Relaxed surfaces of AsHf7O16 (P1)

Miller indices refer to the conventional cell with roughly a = 14.4 Å, b = 7.4 Å, c = 7.3 Å, alpha = 57.4°, beta = 60.4°, gamma = 60.3°. A slab's termination, or an adsorbate's site, needn't be the most stable one. Unless it was free, the lattice is the bulk crystal's, which may come from another functional.

A (100) slab (2 As, 14 Hf and 32 O atoms), relaxed in r2SCAN with the first 22 atoms held:
48
Lattice="7.0717 0 0 -3.5346 6.426 0 0 0 26.144" pbc="T T F"
O 4.323 3.276 10.813
O -0.998 6.018 10.873
As 2.699 2.562 11.473
Hf -2.705 5.247 11.516
Hf 0.799 5.565 11.539
Hf -1.114 2.112 11.611
O 6.253 0.025 11.742
O 3.963 1.323 12.223
O 1.231 1.943 12.303
O -0.751 4.026 12.29
O 3.062 3.861 12.735
O -2.123 5.875 13.482
O 0.93 5.413 13.608
O -1.038 1.978 13.809
Hf -0.892 4.352 14.339
Hf 0.816 1.161 14.37
Hf 4.404 0.869 14.576
O 2.727 1.981 14.662
Hf 2.495 4.14 14.682
O 0.652 3.266 15.228
O 2.747 6.16 15.184
O 4.495 3.926 15.363
O 5.682 1.673 7.191
O 2.227 4.59 7.641
O 1.468 1.293 7.692
O -0.57 4.302 8.181
As 5.248 2.951 8.326
Hf 2.641 6.417 8.269
Hf 1.27 3.135 8.6
Hf 2.481 0.015 8.89
O 4.543 0.022 9.366
O -2.924 5.773 9.408
O -0.581 2.163 9.547
O 2.458 1.872 9.829
O 1.646 3.968 10.525
O -0.383 5.909 15.611
O 1.01 0.945 16.38
O 4.967 1.526 16.398
O 2.45 4.117 16.825
Hf 0.91 2.685 17.434
Hf 4.308 3.287 17.361
Hf 2.677 6.403 17.431
O -0.76 3.944 17.496
Hf -0.87 6.148 17.575
O 2.794 1.906 18.092
O -2.723 5.309 18.113
O 0.945 5.953 18.289
O -0.252 1.51 18.529

A (100) slab (4 As, 28 Hf and 64 O atoms), relaxed in r2SCAN with the first 40 atoms held:
96
Lattice="7.3339 0 0 -0.5175 12.3925 0 0 0 26.7977" pbc="T T F"
O 6.071 2.869 11.282
O 2.145 9.066 11.282
O 4.195 0.83 11.467
O 1.828 4.171 11.527
O 0.27 7.026 11.467
O 5.237 10.367 11.527
As 4.352 2.597 12.126
As 0.426 8.793 12.126
Hf 0.566 2.814 12.192
Hf 1.975 6.037 12.17
Hf 3.974 9.01 12.192
Hf 5.384 12.233 12.17
Hf 5.795 6.155 12.265
Hf 1.87 12.351 12.265
O 0.416 0.705 12.395
O 3.824 6.901 12.395
O 2.657 2.086 12.876
O -0.036 4.914 12.944
O 6.066 8.282 12.876
O 3.372 11.11 12.944
O 4.518 4.181 12.956
O 0.592 10.378 12.956
O 5.315 1.652 13.389
O 1.39 7.849 13.389
O 2.245 5.225 14.136
O 5.653 11.422 14.136
O 0.369 2.773 14.262
O 3.777 8.969 14.262
O 5.642 6.153 14.463
O 1.716 12.349 14.463
Hf 0.317 4.88 14.992
Hf 4.032 4.922 15.024
Hf 0.106 11.118 15.024
Hf 3.725 11.077 14.992
Hf 2.047 1.918 15.23
Hf 5.455 8.115 15.23
Hf 5.834 2.015 15.336
O 3.83 2.853 15.316
Hf 1.908 8.211 15.336
O -0.096 9.049 15.316
O 2.154 0.449 7.933
O 5.092 8.74 8.007
O 5.305 5.782 8.11
O 3.644 3.686 8.222
O 6.336 2.022 8.366
O 2.216 8.337 8.387
O -0.097 10.76 8.447
O 0.224 4.551 8.763
Hf 3.9 7.364 8.763
O 3.466 10.885 8.944
As 3.492 0.258 9.007
Hf 0.371 0.743 8.991
As 6.816 6.167 8.967
Hf 5.413 3.595 9.147
Hf 1.532 9.913 9.293
Hf 5.542 10.075 9.417
Hf 2.189 4.017 9.496
O 2.665 5.951 10.007
O 5.885 12.207 10.149
O 1.189 2.183 10.151
O 1.627 11.911 10.322
O 5.85 5.418 10.422
O 4.607 8.265 10.375
O 3.854 3.17 10.542
O -0.09 9.341 10.511
O 0.088 0.769 15.839
O 5.955 4.029 15.919
O 3.603 7.073 15.907
O 0.666 6.563 16.048
O 2.154 10.172 16.02
O 4.591 0.377 16.08
O 1.422 3.656 16.337
O 4.976 10.007 16.3
O 2.253 1.157 17.111
O 3.734 4.889 17.085
O 5.771 7.601 17.253
O 0.132 11.106 17.296
O 1.878 8.096 17.498
O 5.896 2.029 17.573
Hf 0.216 0.803 17.908
Hf 4.064 0.852 18.026
Hf 0.27 6.896 18.035
Hf 3.756 6.959 18.049
Hf 5.309 4.102 18.069
Hf 1.693 10.044 18.108
O -0.09 4.874 18.214
Hf 5.603 9.961 18.183
Hf 1.869 3.9 18.253
O 5.404 11.973 18.621
O 3.929 8.995 18.737
O 3.747 2.827 18.756
O 2.061 5.945 18.817
O 2.587 11.657 18.807
O 0.007 9.041 18.925
O 0.867 2.332 19.003
O 4.952 5.78 19.127

A (010) slab (4 As, 28 Hf and 64 O atoms), relaxed in r2SCAN with the first 41 atoms held:
96
Lattice="7.3339 0 0 -0.2063 12.4159 0 0 0 26.3198" pbc="T T F"
O 1.083 8.465 10.944
Hf 3.111 3.436 11.272
Hf 6.625 9.779 11.313
Hf 6.625 3.383 11.414
Hf 2.801 9.615 11.443
Hf 1.356 0.207 11.623
O 6.895 5.504 11.572
Hf 1.347 6.442 11.584
Hf 4.966 6.425 11.634
O 3.115 11.703 11.813
As 4.941 0.093 11.881
O 3.271 7.529 12.144
O 7.177 1.422 12.169
O 4.613 4.468 12.24
O 2.639 1.844 12.364
O 6.08 8.095 12.396
O 0.96 10.595 12.369
O 5.526 11.032 12.701
O 1.833 4.709 12.932
O 6.478 3.354 13.388
O 4.833 0.963 13.505
O 1.145 7.365 13.459
O 3.173 9.662 13.518
O 5.018 6.388 13.864
O 1.356 0.219 13.99
Hf 6.869 1.481 14.249
Hf 3.149 7.645 14.249
Hf 3.007 1.424 14.445
Hf 6.697 7.574 14.374
Hf 5.215 4.409 14.469
Hf 1.48 10.58 14.488
O 6.974 9.643 14.607
Hf 5.026 10.505 14.645
O 1.208 2.645 14.7
O 3.386 3.527 14.7
As 1.667 4.414 14.697
O -0.027 5.285 14.948
O 3.301 11.547 15.125
O 2.631 5.908 15.2
O 4.798 8.494 15.228
O 6.121 12.191 15.399
O 2.084 1.515 7.396
O 1.181 4.696 7.638
O 6.805 7.732 7.649
O 0.617 11.41 7.588
O 4.68 5.534 7.651
O 4.919 10.349 7.686
Hf 6.564 5.719 8.335
O 3.038 7.781 8.305
Hf 2.314 12.253 8.308
Hf 2.873 5.545 8.528
Hf 4.996 8.6 8.542
Hf 6.273 11.626 8.542
O 6.804 1.406 8.615
Hf 1.16 2.81 8.608
O 4.564 0.343 8.663
As 5.136 2.13 8.673
Hf 1.126 8.502 8.807
O 3.021 3.579 9.154
O 6.554 3.918 9.232
O 6.754 9.58 9.308
O 0.994 6.525 9.431
O 2.186 10.253 9.509
O 5.498 6.857 9.763
O 1.939 0.885 9.853
O 4.924 2.432 10.541
O 4.604 9.418 10.522
O 6.89 11.721 10.504
O 3.061 5.617 10.622
O 1.132 3.303 10.7
O 1.999 8.832 15.619
O 5.779 2.575 15.691
O 7.012 7.499 16.381
O 3.26 1.327 16.514
O 4.986 5.063 16.494
O 1.214 11.394 16.513
O 1.56 4.296 16.584
O 4.928 10.47 16.915
Hf 3.094 5.482 17.223
Hf 3.111 11.512 17.323
Hf 6.659 11.578 17.264
Hf 6.985 5.479 17.363
O 3.514 7.467 17.363
Hf 5.436 8.319 17.383
Hf 1.527 8.441 17.511
O 0.673 1.677 17.631
Hf 5.424 2.461 17.609
As 2.302 1.844 17.884
O 7.061 9.589 17.978
O 5.632 0.527 18.08
O 1.391 6.418 18.096
O 3.39 3.18 18.267
O 2.623 9.898 18.302
O 6.49 3.847 18.393
O 5.908 6.772 18.486
O 2.755 0.476 18.801

A (211) slab (4 As, 28 Hf and 64 O atoms), relaxed in r2SCAN with the first 41 atoms held:
96
Lattice="7.0717 0 0 0.0479 12.7151 0 0 0 26.87" pbc="T T F"
O 6.784 4.24 11.234
O 2.797 4.794 11.263
O 6.028 10.605 11.256
O 3.175 10.659 11.303
O 4.267 1.738 11.522
O 0.479 8.135 11.632
Hf 4.615 12.083 12.037
Hf 0.92 5.782 12.089
Hf 2.473 8.997 12.136
Hf 6.08 2.53 12.174
O 4.818 8.292 12.237
As 1.186 12.635 12.16
O 1.036 1.774 12.328
Hf 2.752 2.941 12.261
Hf 4.404 6.082 12.282
As 6.287 9.293 12.502
O 2.549 6.907 12.832
O 4.551 4.031 12.868
O 0.838 10.171 12.919
O 2.827 12.629 13.004
O 5.787 0.623 13.118
O 6.314 6.117 13.152
O 1.546 4.272 13.408
O 5.22 10.589 13.462
O 3.312 2.253 14.216
O 6.65 8.606 14.178
O 2.837 9.081 14.165
O 6.377 2.887 14.26
O 4.24 6.071 14.556
O 0.71 12.4 14.724
Hf 4.452 3.872 14.987
Hf 0.883 10.254 15.01
Hf 2.559 0.493 15.145
Hf 6.219 0.932 15.185
O 1.011 6.192 15.219
Hf 6.083 6.904 15.163
Hf 2.696 7.301 15.231
Hf 0.815 4.045 15.329
Hf 4.386 10.352 15.313
O 4.595 12.53 15.377
O 2.589 11.138 15.485
O 2.302 8.138 7.834
O 6.617 6.476 8.092
O 3.583 5.898 8.34
O 2.807 0.569 8.37
O 6.966 12.57 8.37
O 0.773 3.571 8.501
O 4.175 10.307 8.468
Hf 4.033 7.798 8.796
O 4.592 3.542 8.919
Hf 0.876 1.448 9.038
O 5.999 8.782 8.969
Hf 0.809 7.904 9.069
Hf 2.514 4.542 9.241
Hf 6.223 4.961 9.218
Hf 6.096 10.832 9.174
O 1.052 10.184 9.266
Hf 2.719 11.314 9.297
Hf 4.241 1.635 9.471
O 1.053 5.968 9.976
O 4.702 12.334 10.027
O 2.467 2.554 10.097
O 6.351 1.767 10.215
O 2.803 8.061 10.336
O 5.115 6.215 10.445
O 1.702 0.088 10.508
O 1.107 1.971 15.903
O 5.999 4.893 15.986
O 4.543 8.357 15.99
O 2.806 4.219 16.117
O 6.337 10.588 16.236
O 1.451 8.718 16.384
O 5.154 2.37 16.461
O 3.119 6.666 17.231
O 6.416 7.113 17.196
O 2.607 0.395 17.395
O 0.728 4.04 17.424
O 6.729 0.294 17.512
O 4.118 10.524 17.473
Hf 0.954 1.97 17.969
Hf 2.543 4.791 18.096
Hf 6.135 11.231 18.125
Hf 6.274 5.357 18.168
Hf 4.487 8.04 18.164
As 4.814 2.334 18.294
O 4.541 4.151 18.303
Hf 1.07 8.125 18.265
As 3.065 11.688 18.308
O 6.448 9.279 18.731
O 1.564 11.098 18.748
O 1.039 6.106 18.909
O 6.426 2.61 18.995
O 2.336 2.932 18.963
O 2.809 8.577 19.057
O 5.075 6.541 19.262
O 4.43 12.042 19.282

A (001) slab (4 As, 28 Hf and 64 O atoms), relaxed in r2SCAN with the first 41 atoms held:
96
Lattice="7.3352 0 0 -0.2524 12.4415 0 0 0 26.0141" pbc="T T F"
O 7.103 7.105 10.9
O 3.417 0.98 10.981
Hf 1.565 0.145 11.339
Hf 5.513 0.073 11.326
Hf 1.743 6.263 11.289
Hf 3.635 3.012 11.366
Hf 7.14 9.217 11.394
O 1.517 10.611 11.403
O 5.282 4.379 11.534
Hf 5.148 6.448 11.457
Hf 7.063 3.198 11.559
Hf 3.274 9.402 11.713
O 5.15 8.566 11.812
O 5.443 1.976 12.162
O 1.484 2.188 12.161
O 1.708 8.145 12.307
O 0.608 4.921 12.377
O 4.235 11.17 12.474
O 3.396 5.966 12.639
O 6.962 12.308 12.581
O 3.428 3.26 13.427
O 6.003 6.582 13.446
O 7.088 9.592 13.375
O 2.548 0.123 13.584
O 6.974 3.079 13.83
O 2.837 9.839 13.813
Hf 1.663 2.078 14.254
Hf 7.158 5.112 14.349
As 3.546 11.463 14.258
O 5.112 0.317 14.366
Hf 5.083 2.364 14.385
As 5.31 7.996 14.444
Hf 1.274 8.609 14.445
Hf 6.703 11.452 14.429
Hf 3.162 5.224 14.495
O 1.457 6.491 14.536
O 5.039 4.415 15.013
O 4.954 10.496 15.07
O 0.45 0.809 15.249
O 1.54 4.015 15.151
O 0.866 10.486 15.29
O 3.764 11.822 7.441
O -0.092 5.291 7.548
O 2.572 8.39 7.474
O 3.51 5.146 7.727
O 6.779 12.095 7.742
O 6.458 2.253 7.766
O 1.667 2.211 8.065
O 5.462 8.328 8.136
As 1.955 9.831 8.323
Hf 5.694 4.042 8.418
As 0.252 1.104 8.475
Hf 1.712 4.391 8.494
Hf 3.702 7.082 8.461
Hf 5.196 10.821 8.478
Hf 3.46 0.894 8.646
Hf 7.031 7.1 8.721
O 1.608 6.358 9.123
O 1.729 0.052 9.218
O 4.221 2.811 9.174
O 5.412 5.976 9.321
O 0.709 8.889 9.292
O 5.113 0.128 9.409
O 3.429 9.925 9.496
O -0.075 3.934 9.664
O 7.241 1.277 10.231
O 6.104 10.7 10.347
O 2.436 4.367 10.393
O 3.476 7.299 10.436
O 4.141 6.959 15.288
O 3.285 1.925 15.493
O 6.76 7.968 15.5
O 3.042 11.629 15.969
O 5.891 2.44 16.271
O 6.983 5.446 16.321
O 2.139 8.592 16.282
O 3.12 5.235 16.688
O 6.559 11.459 16.815
Hf 7.063 1.006 17.218
Hf 4.577 10.755 17.181
O 1.295 2.455 17.337
Hf 5.193 4.268 17.33
Hf 3.307 7.225 17.267
O 4.878 8.673 17.324
Hf 1.274 10.511 17.319
Hf 3.163 1.345 17.434
Hf 1.133 4.511 17.359
Hf 6.735 7.475 17.527
O 1.531 0.085 17.948
O 4.972 0.369 17.852
O 5.095 6.284 18.048
O 1.352 6.542 18.037
O 3.867 3.041 18.168
O 0.118 9.159 18.202
O 3.003 10.391 18.294
O 6.824 4.051 18.421

A (211) slab (8 As, 56 Hf and 128 O atoms), relaxed in r2SCAN with the first 82 atoms held:
192
Lattice="12.7152 0 0 -0.0533 14.1434 0 0 0 26.9795" pbc="T T F"
O 2.395 0.749 11.317
O 1.829 3.832 11.289
O 8.191 4.612 11.311
O 2.368 7.821 11.317
O 1.803 10.903 11.289
O 8.164 11.684 11.311
O 8.261 0.394 11.358
O 8.234 7.465 11.358
O 12.032 6.34 11.576
O 12.006 13.411 11.576
O 5.727 3.08 11.687
O 5.7 10.151 11.687
Hf 3.376 2.63 12.144
Hf 9.664 6.03 12.092
Hf 3.349 9.701 12.144
Hf 9.638 13.102 12.092
Hf 6.596 1.089 12.19
As 10.229 2.39 12.215
Hf 0.116 4.53 12.229
Hf 6.569 8.16 12.19
As 10.203 9.462 12.215
Hf 0.09 11.601 12.229
Hf 0.541 0.787 12.316
O 5.874 5.813 12.292
Hf 3.662 6.219 12.337
Hf 0.515 7.859 12.316
O 5.847 12.884 12.292
Hf 3.635 13.291 12.337
O 12.083 2.499 12.382
O 12.057 9.571 12.382
As 6.88 4.348 12.556
As 6.853 11.42 12.556
O 4.507 1.005 12.886
O 1.611 6.064 12.923
O 4.48 8.077 12.886
O 1.585 13.136 12.923
O 7.764 2.728 12.973
O 7.737 9.8 12.973
O 10.229 0.749 13.058
O 10.203 7.82 13.058
O 3.704 4.309 13.207
O 10.924 4.815 13.172
O 3.677 11.38 13.207
O 10.897 11.887 13.172
O 1.868 1.999 13.462
O 8.172 5.42 13.517
O 1.841 9.07 13.462
O 8.145 12.492 13.517
O 6.682 0.725 14.22
O 6.194 3.982 14.233
O 6.655 7.797 14.22
O 6.168 11.054 14.233
O 12.571 0.225 14.271
O 0.475 4.234 14.315
O 12.544 7.297 14.271
O 0.448 11.305 14.315
O 3.65 6.383 14.61
O 3.624 13.455 14.61
O 9.993 2.864 14.778
O 9.966 9.936 14.778
Hf 1.452 6.163 15.041
Hf 1.426 13.234 15.041
Hf 7.847 2.684 15.065
Hf 7.821 9.755 15.065
Hf 10.808 0.971 15.199
Hf 11.234 4.385 15.24
Hf 4.49 4.543 15.218
Hf 10.781 8.043 15.199
Hf 11.208 11.456 15.24
Hf 4.463 11.615 15.218
Hf 4.902 0.86 15.286
O 3.786 2.541 15.274
Hf 4.875 7.931 15.286
O 3.759 9.612 15.274
Hf 1.638 2.728 15.384
O 10.111 6.052 15.431
Hf 7.932 6.252 15.368
Hf 1.611 9.8 15.384
O 10.084 13.124 15.431
Hf 7.905 13.324 15.368
O 8.738 0.981 15.54
O 8.711 8.052 15.54
O 5.672 1.159 7.931
O 11.788 11.68 7.997
O 3.784 4.799 8.107
O 4.182 11.201 8.245
O 3.85 7.646 8.323
O 10.861 0.683 8.421
O 1.185 2.744 8.445
O 10.922 7.796 8.373
O 3.364 14.031 8.36
O 10.122 3.638 8.457
O 8.071 6.46 8.477
O 7.852 13.426 8.456
O 1.324 9.882 8.56
O 9.665 10.177 8.655
O 1.236 6.157 8.947
Hf 5.195 13.534 8.902
O 6.338 4.526 9.02
Hf 11.683 9.9 8.964
Hf 11.744 2.59 9.112
Hf 4.996 6.154 9.064
O 7.376 9.478 9.118
Hf 2.286 4.338 9.241
Hf 8.479 4.598 9.212
O 1.182 13.113 9.239
Hf 8.965 0.739 9.324
Hf 2.09 1.001 9.316
Hf 5.704 2.528 9.261
Hf 8.936 8.073 9.28
Hf 2.162 8.174 9.27
Hf 2.492 11.497 9.293
Hf 8.284 11.583 9.259
Hf 11.851 13.116 9.31
O 7.792 2.416 9.359
Hf 5.411 9.938 9.409
Hf 11.953 6.475 9.52
O 6.269 11.757 9.461
O 3.587 2.577 9.908
O 9.834 12.95 10.049
O 9.983 5.889 10.101
O 0.16 8.219 10.129
O 3.514 9.657 10.116
O 0.178 1.159 10.164
O 12.233 4.284 10.161
O 5.606 7.798 10.346
O 5.631 0.724 10.409
O 11.882 11.213 10.439
O 3.714 5.548 10.486
O 3.815 12.617 10.502
O 10.373 1.833 10.559
O 10.395 8.737 10.625
O 12.251 9.469 15.939
O 12.37 2.414 15.969
O 2.425 4.604 16.04
O 5.961 6.067 15.976
O 5.761 13.193 15.986
O 2.466 11.653 16.082
O 8.195 4.318 16.237
O 1.865 7.81 16.158
O 8.084 11.373 16.205
O 1.902 0.606 16.275
O 6.303 2.272 16.378
O 6.266 9.115 16.411
O 12.626 12.443 16.531
O 0.015 5.781 16.663
O 4.43 0.887 17.312
O 10.729 3.857 17.3
O 4.258 7.384 17.265
O 4.77 11.219 17.273
O 10.842 0.979 17.354
O 4.611 4.496 17.414
O 10.53 10.977 17.434
O 1.688 2.74 17.485
O 10.569 8.04 17.542
O 7.786 13.481 17.451
O 8.058 6.459 17.607
O 1.504 9.818 17.6
Hf 11.959 9.605 17.92
Hf 6.023 6.141 18.042
Hf 12.25 2.47 18.123
Hf 8.941 4.284 18.091
Hf 2.619 8.121 18.064
Hf 8.627 11.74 18.124
Hf 5.782 13.355 18.142
Hf 2.503 0.626 18.248
Hf 2.838 4.111 18.182
Hf 2.979 11.368 18.172
Hf 5.721 2.465 18.309
As 0.358 5.989 18.319
Hf 6.121 9.692 18.333
O 8.553 2.215 18.423
O 8.083 9.805 18.432
As 12.439 12.695 18.371
O 1.501 12.878 18.461
O 2.14 6.072 18.588
As 9.762 1.025 18.746
As 9.313 7.383 18.716
O 6.809 4.324 18.774
O 0.242 7.633 18.774
O 3.81 13.104 18.888
O 0.759 1.176 19.049
O 0.209 4.476 19.041
O 9.977 5.788 19.05
O 3.667 9.593 18.99
O 6.635 11.713 19.002
O 3.775 2.672 19.147
O 6.095 7.783 19.101
O 12.519 11.063 19.139
O 6.219 0.847 19.211
O 9.496 13.616 19.323
O 10.855 2.017 19.613
